Relaxed structures: Pna21 BeSiN2(010) on P42/nmc ZrO2(100)

3 cells of BeSiN2(010) on 4 of ZrO2(100), with [100] along [001]; the film is strained by +4.7% and +2.6% in the plane and −1.2% along its normal. The learned potential PET-MAD placed the film on the substrate, for up to three pairs of terminations. DFT then relaxed up to 6 Å on each side of the interface, with the rest of the substrate held and the rest of the film rigid, and the same atoms of each slab alone.

The interface (36 Be, 72 N, 88 O, 36 Si and 44 Zr atoms), relaxed in r2SCAN+rVV10:
276
Lattice="0 5.2012 0 -14.3834 0 0 0 0 50.4" pbc="T T F"
O -12.586 0.977 7.489
O -8.991 0.977 7.489
O -5.395 0.977 7.489
O -1.799 0.977 7.489
O -12.586 3.428 7.544
O -8.99 3.428 7.544
O -5.395 3.428 7.544
O -1.799 3.428 7.544
Zr -10.788 2.107 7.828
Zr -7.192 2.107 7.828
Zr -3.596 2.107 7.828
Zr 0 2.107 7.828
Zr -12.585 4.759 9.094
Zr -8.989 4.759 9.094
Zr -5.393 4.759 9.094
Zr -1.797 4.759 9.094
O -14.382 0.749 9.348
O -10.786 0.749 9.348
O -7.19 0.749 9.348
O -3.594 0.749 9.348
O -10.789 3.389 9.381
O -7.193 3.389 9.381
O -3.597 3.389 9.381
O -0.001 3.389 9.381
O -12.588 4.185 11.158
O -8.992 4.185 11.158
O -5.396 4.185 11.158
O -1.8 4.185 11.158
O -12.585 1.598 11.312
O -8.989 1.598 11.312
O -5.393 1.598 11.312
O -1.797 1.598 11.312
Zr -14.381 2.546 11.315
Zr -10.785 2.546 11.315
Zr -7.189 2.546 11.315
Zr -3.593 2.546 11.315
Zr -12.585 0 13
Zr -8.99 0 13
Zr -5.394 0 13
Zr -1.798 0 13
O -10.787 1.041 13
O -7.192 1.041 13
O -3.596 1.041 13
O 0 1.041 13
O -10.787 3.642 13
O -7.192 3.642 13
O -3.596 3.642 13
O 0 3.642 13
O -12.585 1.559 14.798
O -8.99 1.559 14.798
O -5.394 1.559 14.798
O -1.798 1.559 14.798
Zr -10.787 2.601 14.798
Zr -7.192 2.601 14.798
Zr -3.596 2.601 14.798
Zr 0 2.601 14.798
O -12.585 4.16 14.798
O -8.99 4.16 14.798
O -5.394 4.16 14.798
O -1.798 4.16 14.798
Zr -12.585 0 16.596
Zr -8.99 0 16.596
Zr -5.394 0 16.596
Zr -1.798 0 16.596
O -10.787 1.041 16.596
O -7.192 1.041 16.596
O -3.596 1.041 16.596
O 0 1.041 16.596
O -10.787 3.642 16.596
O -7.192 3.642 16.596
O -3.596 3.642 16.596
O 0 3.642 16.596
O -12.585 1.559 18.393
O -8.99 1.559 18.393
O -5.394 1.559 18.393
O -1.798 1.559 18.393
Zr -10.787 2.601 18.393
Zr -7.192 2.601 18.393
Zr -3.596 2.601 18.393
Zr 0 2.601 18.393
O -12.585 4.16 18.393
O -8.99 4.16 18.393
O -5.394 4.16 18.393
O -1.798 4.16 18.393
Zr -12.585 0 20.191
Zr -8.99 0 20.191
Zr -5.394 0 20.191
Zr -1.798 0 20.191
O -10.787 1.041 20.191
O -7.192 1.041 20.191
O -3.596 1.041 20.191
O 0 1.041 20.191
O -10.787 3.642 20.191
O -7.192 3.642 20.191
O -3.596 3.642 20.191
O 0 3.642 20.191
O -1.863 1.576 21.891
O -12.689 4.09 21.908
O -12.479 1.498 21.982
O -8.984 1.555 21.955
Zr -14.367 2.528 21.975
Zr -10.75 2.602 21.963
Zr -7.233 2.609 21.986
Zr -3.634 2.642 22.007
O -1.772 4.097 22.046
O -5.238 4.239 21.978
O -5.425 1.572 22.109
O -9.052 4.153 22.053
O -14.368 0.781 23.147
O -6.989 3.717 23.65
Zr -1.726 0.033 23.748
O -11.174 3.518 23.748
Zr -12.562 5.17 23.66
O -3.515 1.049 23.756
Zr -5.443 0.036 23.85
O -10.738 0.97 23.906
O -7.268 1.094 23.873
O -3.68 3.726 23.924
Zr -8.935 5.054 23.951
O -14.172 3.706 24.116
O -1.459 1.789 24.918
O -9.052 3.529 25.148
O -13.082 1.397 25.357
O -5.208 1.686 25.372
Zr -3.324 2.415 25.421
Zr -10.771 2.352 25.519
Zr -7.223 2.393 25.575
O -9.031 1.229 25.814
Zr -0.027 2.879 25.896
O -1.931 4.197 25.876
O -6.432 4.291 25.913
O -11.86 4.131 26.145
Be -12.943 0.542 26.686
N -11.55 1.228 27.348
N -14.232 4.709 27.301
Be -8.701 0.989 27.444
N -6.987 1.294 27.434
N -2.287 1.38 27.375
Si -6.262 4.935 27.434
Si -1.616 4.987 27.371
Si -11.039 4.802 27.524
N -9.378 4.645 27.568
N -4.539 4.863 27.556
Be -3.857 1.124 27.817
N -6.94 3.92 28.742
N -2.185 3.996 28.718
Be -11.14 2.123 28.773
N -9.314 2.147 28.833
Be -6.386 2.196 28.779
N -14.204 2.325 28.783
Be -1.592 2.267 28.77
Si -13.567 3.937 28.799
N -11.801 3.917 28.813
N -4.531 2.242 28.865
Si -8.72 3.815 28.863
Si -3.952 3.927 28.855
Si -13.566 1.365 30.139
N -11.791 1.339 30.221
Si -8.752 1.255 30.236
N -2.192 1.37 30.244
Be -11.164 4.744 30.243
Be -6.355 4.768 30.231
Be -1.555 4.814 30.206
N -14.141 4.888 30.154
N -6.97 1.323 30.253
Si -3.96 1.317 30.29
N -9.296 4.768 30.259
N -4.508 4.828 30.266
N -9.383 2.139 31.623
N -14.165 2.182 31.593
Si -11.162 2.182 31.63
Si -6.366 2.187 31.647
Si -1.55 2.204 31.643
Be -13.554 3.945 31.629
N -4.586 2.179 31.652
N -11.731 3.872 31.666
Be -8.762 3.912 31.659
N -6.921 3.867 31.663
Be -3.959 3.936 31.668
N -2.125 3.887 31.65
N -11.717 1.274 33.035
N -6.923 1.274 33.035
N -2.128 1.274 33.035
Be -13.556 1.334 33.054
Be -8.761 1.334 33.054
Be -3.967 1.334 33.054
N -14.172 4.764 33.075
Si -11.151 4.79 33.055
N -9.377 4.764 33.075
Si -6.356 4.79 33.055
N -4.583 4.764 33.075
Si -1.562 4.79 33.055
N -14.114 2.23 34.492
Be -11.161 2.168 34.475
N -9.319 2.23 34.492
Be -6.366 2.168 34.475
N -4.525 2.23 34.492
Be -1.572 2.168 34.475
Si -13.549 3.915 34.477
N -11.775 3.942 34.458
Si -8.754 3.915 34.477
N -6.981 3.942 34.458
Si -3.96 3.915 34.477
N -2.186 3.942 34.458
Si -13.55 1.315 35.888
N -11.776 1.342 35.911
Si -8.756 1.315 35.888
N -6.981 1.342 35.911
Si -3.962 1.315 35.888
N -2.187 1.342 35.911
N -14.116 4.829 35.871
Be -11.161 4.77 35.895
N -9.321 4.829 35.871
Be -6.366 4.77 35.895
N -4.527 4.829 35.871
Be -1.572 4.77 35.895
N -14.173 2.164 37.291
Si -11.151 2.19 37.313
N -9.378 2.164 37.291
Si -6.356 2.19 37.313
N -4.584 2.164 37.291
Si -1.562 2.19 37.313
Be -13.556 3.934 37.312
N -11.717 3.874 37.333
Be -8.762 3.934 37.312
N -6.922 3.874 37.333
Be -3.967 3.934 37.312
N -2.128 3.874 37.333
Be -13.556 1.334 38.726
N -11.717 1.274 38.707
Be -8.761 1.334 38.726
N -6.923 1.274 38.707
Be -3.967 1.334 38.726
N -2.128 1.274 38.707
N -14.173 4.766 38.747
Si -11.151 4.79 38.727
N -9.379 4.766 38.747
Si -6.356 4.79 38.727
N -4.584 4.766 38.747
Si -1.562 4.79 38.727
Be -11.153 2.175 40.086
Be -6.359 2.175 40.086
Be -1.564 2.175 40.086
Si -13.551 3.913 40.139
N -11.779 3.937 40.114
Si -8.757 3.913 40.139
N -6.985 3.937 40.114
Si -3.962 3.913 40.139
N -2.191 3.937 40.114
N -14.11 2.217 40.15
N -9.315 2.217 40.15
N -4.521 2.217 40.15
Si -13.565 1.306 41.589
N -11.79 1.312 41.623
Si -8.77 1.306 41.589
N -6.996 1.312 41.623
Si -3.976 1.306 41.589
N -2.201 1.312 41.623
N -14.13 4.833 41.559
N -9.335 4.833 41.559
N -4.541 4.833 41.559
Be -11.181 4.818 41.661
Be -6.387 4.818 41.661
Be -1.592 4.818 41.661
Si -11.077 2.465 42.685
Si -6.283 2.465 42.685
Si -1.488 2.465 42.685
Be -13.432 3.764 42.75
Be -8.637 3.764 42.75
Be -3.843 3.764 42.75
N -14.223 2.272 42.869
N -9.429 2.272 42.869
N -4.634 2.272 42.869
N -11.848 3.883 42.929
N -7.054 3.883 42.929
N -2.259 3.883 42.929

The strained slab of Pna21 BeSiN2(010) alone (36 Be, 72 N and 36 Si atoms), relaxed in r2SCAN+rVV10:
144
Lattice="0 5.2012 0 -14.3834 0 0 0 0 28.8" pbc="T T F"
N -11.842 1.275 6.645
N -7.047 1.275 6.644
N -2.253 1.275 6.644
N -14.22 4.867 6.705
N -9.425 4.867 6.705
N -4.63 4.867 6.705
Be -13.427 1.165 6.814
Be -8.632 1.165 6.814
Be -3.838 1.165 6.814
Si -11.075 5.054 6.879
Si -6.28 5.054 6.879
Si -1.486 5.054 6.879
Be -11.176 2.212 7.918
Be -6.382 2.212 7.918
Be -1.587 2.212 7.918
N -14.131 2.228 8.018
N -9.336 2.228 8.018
N -4.542 2.228 8.018
Si -13.565 3.903 7.985
N -11.787 3.903 7.951
Si -8.77 3.903 7.985
N -6.992 3.903 7.951
Si -3.976 3.903 7.985
N -2.198 3.903 7.951
Si -13.549 1.31 9.438
Si -8.755 1.31 9.438
Si -3.961 1.31 9.438
N -14.109 4.814 9.427
N -9.314 4.814 9.427
N -4.52 4.814 9.427
N -11.776 1.33 9.467
N -6.981 1.33 9.467
N -2.187 1.331 9.467
Be -11.151 4.775 9.481
Be -6.357 4.775 9.481
Be -1.562 4.775 9.481
N -14.171 2.163 10.835
N -9.377 2.163 10.835
N -4.582 2.163 10.835
Si -11.152 2.183 10.853
Si -6.357 2.183 10.853
Si -1.562 2.183 10.854
Be -13.555 3.929 10.852
N -11.719 3.869 10.874
Be -8.76 3.929 10.852
N -6.924 3.869 10.874
Be -3.966 3.929 10.852
N -2.13 3.869 10.873
Be -13.554 1.33 12.269
N -11.715 1.27 12.25
Be -8.76 1.33 12.269
N -6.921 1.27 12.25
Be -3.965 1.33 12.269
N -2.126 1.27 12.25
N -14.17 4.761 12.289
Si -11.149 4.787 12.27
N -9.376 4.761 12.289
Si -6.355 4.787 12.27
N -4.581 4.761 12.289
Si -1.56 4.787 12.27
N -14.112 2.227 13.706
Be -11.159 2.165 13.689
N -9.318 2.227 13.706
Be -6.364 2.165 13.689
N -4.523 2.227 13.706
Be -1.57 2.165 13.689
Si -13.547 3.911 13.691
N -11.773 3.938 13.673
Si -8.753 3.911 13.691
N -6.979 3.938 13.673
Si -3.958 3.911 13.691
N -2.184 3.938 13.673
Si -13.549 1.311 15.102
N -11.774 1.339 15.126
Si -8.754 1.311 15.102
N -6.98 1.339 15.126
Si -3.96 1.311 15.102
N -2.185 1.339 15.126
N -14.114 4.826 15.086
Be -11.159 4.766 15.109
N -9.319 4.826 15.086
Be -6.365 4.766 15.109
N -4.525 4.826 15.086
Be -1.57 4.766 15.109
N -14.171 2.161 16.506
Si -11.149 2.186 16.528
N -9.377 2.161 16.506
Si -6.355 2.186 16.528
N -4.582 2.161 16.506
Si -1.56 2.186 16.528
Be -13.555 3.93 16.527
N -11.715 3.87 16.548
Be -8.76 3.93 16.527
N -6.921 3.87 16.548
Be -3.966 3.93 16.527
N -2.126 3.87 16.548
Be -13.554 1.33 17.941
N -11.715 1.27 17.922
Be -8.76 1.33 17.941
N -6.921 1.27 17.922
Be -3.965 1.33 17.941
N -2.126 1.27 17.922
Si -11.149 4.787 17.942
Si -6.355 4.787 17.942
Si -1.56 4.787 17.942
N -14.172 4.763 17.962
N -9.377 4.763 17.962
N -4.583 4.763 17.962
Be -11.152 2.172 19.3
Be -6.357 2.172 19.3
Be -1.563 2.172 19.3
N -11.778 3.933 19.328
N -6.983 3.933 19.328
N -2.189 3.933 19.328
N -14.108 2.214 19.365
N -9.314 2.214 19.365
N -4.519 2.214 19.365
Si -13.55 3.909 19.354
Si -8.755 3.909 19.354
Si -3.961 3.909 19.354
Si -13.563 1.302 20.804
N -11.789 1.308 20.837
Si -8.768 1.302 20.804
N -6.994 1.308 20.837
Si -3.974 1.302 20.804
N -2.2 1.308 20.837
N -14.128 4.829 20.774
N -9.334 4.829 20.774
N -4.539 4.829 20.774
Be -11.18 4.814 20.876
Be -6.385 4.814 20.876
Be -1.591 4.814 20.876
Si -11.075 2.462 21.9
Si -6.281 2.462 21.9
Si -1.487 2.462 21.9
Be -13.43 3.76 21.964
Be -8.636 3.76 21.964
Be -3.841 3.76 21.964
N -14.221 2.269 22.084
N -9.427 2.269 22.084
N -4.633 2.269 22.084
N -11.847 3.88 22.143
N -7.052 3.88 22.143
N -2.258 3.88 22.143

The interface (36 Be, 72 N, 88 O, 36 Si and 44 Zr atoms), relaxed in r2SCAN+rVV10:
276
Lattice="0 5.2012 0 -14.3834 0 0 0 0 50.4" pbc="T T F"
O -12.586 0.977 7.437
O -8.991 0.977 7.437
O -5.395 0.977 7.437
O -1.799 0.977 7.437
O -12.586 3.428 7.492
O -8.99 3.428 7.492
O -5.395 3.428 7.492
O -1.799 3.428 7.492
Zr -10.788 2.107 7.776
Zr -7.192 2.107 7.776
Zr -3.596 2.107 7.776
Zr 0 2.107 7.776
Zr -12.585 4.759 9.042
Zr -8.989 4.759 9.042
Zr -5.393 4.759 9.042
Zr -1.797 4.759 9.042
O -14.382 0.749 9.296
O -10.786 0.749 9.296
O -7.19 0.749 9.296
O -3.594 0.749 9.296
O -10.789 3.389 9.329
O -7.193 3.389 9.329
O -3.597 3.389 9.329
O -0.001 3.389 9.329
O -12.588 4.185 11.105
O -8.992 4.185 11.105
O -5.396 4.185 11.105
O -1.8 4.185 11.105
O -12.585 1.598 11.26
O -8.989 1.598 11.26
O -5.393 1.598 11.26
O -1.797 1.598 11.26
Zr -14.381 2.546 11.263
Zr -10.785 2.546 11.263
Zr -7.189 2.546 11.263
Zr -3.593 2.546 11.263
Zr -12.585 0 12.947
Zr -8.99 0 12.947
Zr -5.394 0 12.947
Zr -1.798 0 12.947
O -10.787 1.041 12.947
O -7.192 1.041 12.947
O -3.596 1.041 12.947
O 0 1.041 12.947
O -10.787 3.642 12.947
O -7.192 3.642 12.947
O -3.596 3.642 12.947
O 0 3.642 12.947
O -12.585 1.559 14.745
O -8.99 1.559 14.745
O -5.394 1.559 14.745
O -1.798 1.559 14.745
Zr -10.787 2.601 14.745
Zr -7.192 2.601 14.745
Zr -3.596 2.601 14.745
Zr 0 2.601 14.745
O -12.585 4.16 14.745
O -8.99 4.16 14.745
O -5.394 4.16 14.745
O -1.798 4.16 14.745
Zr -12.585 0 16.543
Zr -8.99 0 16.543
Zr -5.394 0 16.543
Zr -1.798 0 16.543
O -10.787 1.041 16.543
O -7.192 1.041 16.543
O -3.596 1.041 16.543
O 0 1.041 16.543
O -10.787 3.642 16.543
O -7.192 3.642 16.543
O -3.596 3.642 16.543
O 0 3.642 16.543
O -12.585 1.559 18.341
O -8.99 1.559 18.341
O -5.394 1.559 18.341
O -1.798 1.559 18.341
Zr -10.787 2.601 18.341
Zr -7.192 2.601 18.341
Zr -3.596 2.601 18.341
Zr 0 2.601 18.341
O -12.585 4.16 18.341
O -8.99 4.16 18.341
O -5.394 4.16 18.341
O -1.798 4.16 18.341
Zr -12.585 0 20.139
Zr -8.99 0 20.139
Zr -5.394 0 20.139
Zr -1.798 0 20.139
O -10.787 1.041 20.139
O -7.192 1.041 20.139
O -3.596 1.041 20.139
O 0 1.041 20.139
O -10.787 3.642 20.139
O -7.192 3.642 20.139
O -3.596 3.642 20.139
O 0 3.642 20.139
O -8.969 1.615 21.789
O -1.864 1.622 21.817
O -12.495 1.544 21.924
Zr -14.382 2.572 21.914
Zr -10.727 2.613 21.936
Zr -7.216 2.596 21.933
O -12.694 4.118 21.868
O -5.244 4.178 21.888
Zr -3.619 2.628 21.953
O -1.809 4.14 22.024
O -9.028 4.174 22.02
O -5.413 1.501 22.098
O -0.024 0.871 23.146
Zr -12.55 0.091 23.576
O -6.892 3.615 23.636
O -10.658 1.011 23.701
Zr -5.438 5.173 23.713
Zr -1.671 0.005 23.796
O -7.332 0.944 23.821
O -3.479 0.978 23.77
O -11.127 3.642 23.762
O -3.783 3.593 23.92
O -14.279 3.762 24.01
Zr -8.991 4.873 23.963
O -9.029 3.121 24.831
O -12.827 1.516 25.095
O -1.412 1.596 25.191
O -5.283 1.469 25.428
Zr -10.821 2.298 25.43
Zr -3.386 2.29 25.432
Zr -7.327 2.087 25.589
Zr -14.212 2.903 25.771
O -9.209 0.948 25.852
O -2.049 3.98 25.871
O -6.895 3.968 26.043
O -12.175 3.739 26.184
Be -9.014 0.48 27.405
Si -1.82 4.54 27.446
N -7.22 0.881 27.533
N -2.571 0.919 27.53
N -9.77 4.178 27.488
N -4.764 4.37 27.529
N -0.085 4.375 27.456
Si -6.456 4.478 27.52
N -12.037 0.83 27.589
Si -11.427 4.396 27.561
Be -13.673 0.581 27.774
Be -4.191 0.627 27.811
N -0.091 1.72 28.829
Be -9.078 3.433 28.79
N -7.189 3.484 28.812
Be -4.23 3.521 28.84
N -2.401 3.503 28.771
N -9.673 1.691 28.876
N -4.87 1.747 28.919
Si -11.427 1.771 28.914
Si -6.653 1.813 28.892
Si -1.887 1.824 28.856
N -12.065 3.43 28.9
Be -13.83 3.503 28.879
Si -13.838 0.911 30.323
N -12.076 0.93 30.323
Si -9.05 0.881 30.291
N -7.268 0.943 30.293
Si -4.255 0.915 30.343
N -2.468 0.972 30.284
Be -11.44 4.348 30.318
N -9.621 4.404 30.332
Be -6.657 4.376 30.293
N -4.806 4.433 30.347
Be -1.852 4.4 30.29
N -0.035 4.432 30.323
Be -11.44 1.762 31.73
N -9.614 1.816 31.694
Be -6.667 1.773 31.721
N -4.816 1.836 31.717
Be -1.861 1.784 31.716
N -0.04 1.841 31.684
Si -13.836 3.518 31.718
N -12.07 3.531 31.746
Si -9.048 3.502 31.71
N -7.268 3.536 31.733
Si -4.25 3.517 31.722
N -2.47 3.547 31.722
Be -13.849 0.932 33.137
Be -9.054 0.932 33.137
Be -4.26 0.932 33.137
Si -11.442 4.387 33.139
N -9.669 4.36 33.12
Si -6.648 4.387 33.139
N -4.874 4.36 33.12
Si -1.853 4.387 33.139
N -0.08 4.36 33.12
N -12.008 0.87 33.154
N -7.213 0.87 33.154
N -2.419 0.87 33.154
N -12.009 3.472 34.534
N -7.215 3.472 34.534
N -2.42 3.472 34.534
Si -11.444 1.786 34.55
N -9.669 1.758 34.573
Si -6.65 1.786 34.55
N -4.875 1.758 34.573
Si -1.855 1.786 34.55
N -0.081 1.758 34.573
Be -13.849 3.532 34.557
Be -9.054 3.532 34.557
Be -4.26 3.532 34.557
Si -13.839 0.911 35.975
N -12.066 0.936 35.953
Si -9.044 0.911 35.975
N -7.272 0.936 35.953
Si -4.25 0.911 35.975
N -2.478 0.936 35.953
Be -11.45 4.368 35.974
N -9.61 4.428 35.995
Be -6.655 4.368 35.974
N -4.816 4.428 35.995
Be -1.861 4.368 35.974
N -0.021 4.428 35.995
Be -11.45 1.767 37.388
N -9.611 1.827 37.37
Be -6.655 1.767 37.388
N -4.816 1.827 37.37
Be -1.861 1.767 37.388
N -0.022 1.827 37.37
Si -13.839 3.511 37.389
N -12.065 3.538 37.409
Si -9.044 3.511 37.389
N -7.271 3.538 37.409
Si -4.25 3.511 37.389
N -2.476 3.538 37.409
Be -13.849 0.932 38.809
N -12.01 0.865 38.827
Be -9.054 0.932 38.809
N -7.216 0.865 38.827
Be -4.26 0.932 38.809
N -2.421 0.865 38.827
Si -11.442 4.387 38.811
N -9.669 4.36 38.792
Si -6.648 4.387 38.811
N -4.874 4.36 38.792
Si -1.853 4.387 38.811
N -0.08 4.36 38.792
Si -11.447 1.792 40.205
N -9.666 1.754 40.225
Si -6.653 1.792 40.205
N -4.872 1.754 40.225
Si -1.859 1.792 40.205
N -0.077 1.754 40.225
Be -13.83 3.514 40.163
N -12.023 3.47 40.185
Be -9.036 3.514 40.163
N -7.228 3.47 40.185
Be -4.241 3.514 40.163
N -2.434 3.47 40.185
N -12.071 0.968 41.648
N -7.276 0.968 41.648
N -2.482 0.968 41.648
Si -13.847 0.932 41.677
Si -9.052 0.932 41.677
Si -4.258 0.932 41.677
N -9.647 4.483 41.725
N -4.853 4.483 41.725
N -0.058 4.483 41.725
Be -11.447 4.434 41.762
Be -6.652 4.434 41.762
Be -1.858 4.434 41.762
Be -11.349 2.062 42.815
Be -6.555 2.062 42.815
Be -1.76 2.062 42.815
Si -13.688 3.367 42.788
Si -8.893 3.367 42.788
Si -4.099 3.367 42.788
N -9.719 1.911 42.948
N -4.924 1.911 42.948
N -0.13 1.911 42.948
N -12.078 3.497 43.011
N -7.283 3.497 43.011
N -2.489 3.497 43.011

The strained slab of Pna21 BeSiN2(010) alone (36 Be, 72 N and 36 Si atoms), relaxed in r2SCAN+rVV10:
144
Lattice="0 5.2012 0 -14.3834 0 0 0 0 28.8" pbc="T T F"
N -9.649 4.474 6.642
N -4.854 4.474 6.642
N -0.06 4.474 6.642
N -12.08 0.855 6.704
N -7.285 0.855 6.704
N -2.491 0.855 6.704
Be -13.716 0.714 6.83
Be -8.922 0.714 6.83
Be -4.128 0.714 6.829
Si -11.261 4.594 6.851
Si -6.466 4.594 6.851
Si -1.672 4.594 6.851
Be -13.812 3.53 7.887
N -12.014 3.487 7.929
Be -9.018 3.53 7.887
N -7.22 3.487 7.929
Be -4.223 3.53 7.887
N -2.425 3.487 7.929
Si -11.419 1.834 7.976
N -9.64 1.81 8.008
Si -6.624 1.834 7.976
N -4.846 1.81 8.008
Si -1.83 1.834 7.976
N -0.051 1.81 8.008
N -12.029 1.019 9.434
N -7.235 1.019 9.434
N -2.44 1.02 9.434
Si -13.813 0.984 9.45
Si -9.018 0.984 9.45
Si -4.224 0.984 9.45
Be -11.404 4.47 9.486
N -9.595 4.508 9.474
Be -6.61 4.47 9.486
N -4.801 4.507 9.474
Be -1.816 4.47 9.486
N -0.007 4.507 9.474
N -14.379 1.909 10.834
N -9.585 1.909 10.834
N -4.79 1.909 10.834
Si -13.814 3.591 10.847
Si -9.019 3.591 10.847
Si -4.225 3.591 10.847
Be -11.416 1.848 10.852
Be -6.622 1.848 10.852
Be -1.827 1.848 10.852
N -12.035 3.616 10.868
N -7.241 3.616 10.867
N -2.446 3.616 10.867
N -11.976 0.947 12.289
N -7.182 0.947 12.289
N -2.387 0.947 12.289
Be -13.817 1.009 12.272
Be -9.023 1.009 12.272
Be -4.229 1.009 12.272
N -9.637 4.437 12.256
N -4.843 4.437 12.256
N -0.048 4.437 12.256
Si -11.411 4.464 12.274
Si -6.617 4.464 12.274
Si -1.822 4.464 12.274
N -9.638 1.835 13.709
N -4.844 1.835 13.709
N -0.049 1.835 13.709
Si -11.413 1.863 13.686
Si -6.618 1.863 13.686
Si -1.824 1.863 13.686
N -11.978 3.549 13.669
N -7.184 3.549 13.669
N -2.389 3.549 13.669
Be -13.818 3.608 13.692
Be -9.023 3.608 13.692
Be -4.229 3.608 13.692
Si -13.808 0.987 15.111
N -12.035 1.013 15.088
Si -9.013 0.987 15.111
N -7.241 1.013 15.088
Si -4.219 0.987 15.111
N -2.446 1.013 15.088
Be -11.419 4.445 15.11
Be -6.624 4.445 15.11
Be -1.83 4.445 15.11
N -14.373 4.505 15.131
N -9.579 4.505 15.131
N -4.785 4.505 15.131
Be -11.418 1.843 16.524
Be -6.624 1.843 16.524
Be -1.829 1.843 16.524
N -14.374 1.903 16.505
N -9.579 1.903 16.505
N -4.785 1.903 16.505
Si -13.808 3.588 16.525
N -12.034 3.614 16.544
Si -9.013 3.588 16.525
N -7.239 3.614 16.544
Si -4.219 3.588 16.525
N -2.445 3.614 16.544
Be -13.817 1.009 17.944
Be -9.023 1.009 17.944
Be -4.229 1.009 17.944
N -9.637 4.437 17.928
N -4.843 4.437 17.928
N -0.048 4.437 17.928
Si -11.411 4.464 17.946
Si -6.617 4.464 17.946
Si -1.822 4.464 17.946
N -11.979 0.942 17.963
N -7.184 0.942 17.963
N -2.39 0.942 17.963
Si -11.416 1.868 19.341
Si -6.622 1.868 19.341
Si -1.827 1.868 19.341
N -11.992 3.547 19.321
N -7.197 3.547 19.321
N -2.402 3.547 19.321
Be -13.799 3.59 19.298
Be -9.004 3.59 19.298
Be -4.21 3.59 19.298
N -9.635 1.83 19.361
N -4.84 1.83 19.361
N -0.046 1.83 19.361
Si -13.815 1.008 20.812
N -12.04 1.044 20.783
Si -9.021 1.008 20.812
N -7.245 1.044 20.783
Si -4.226 1.008 20.812
N -2.451 1.044 20.783
Be -11.415 4.511 20.898
Be -6.621 4.511 20.898
Be -1.826 4.511 20.898
N -9.616 4.559 20.861
N -4.821 4.559 20.861
N -0.027 4.559 20.861
Si -13.656 3.444 21.924
Si -8.862 3.444 21.924
Si -4.067 3.444 21.924
Be -11.318 2.138 21.951
Be -6.524 2.138 21.951
Be -1.729 2.138 21.951
N -9.687 1.988 22.084
N -4.893 1.988 22.084
N -0.098 1.988 22.084
N -12.046 3.573 22.147
N -7.252 3.573 22.147
N -2.457 3.573 22.147
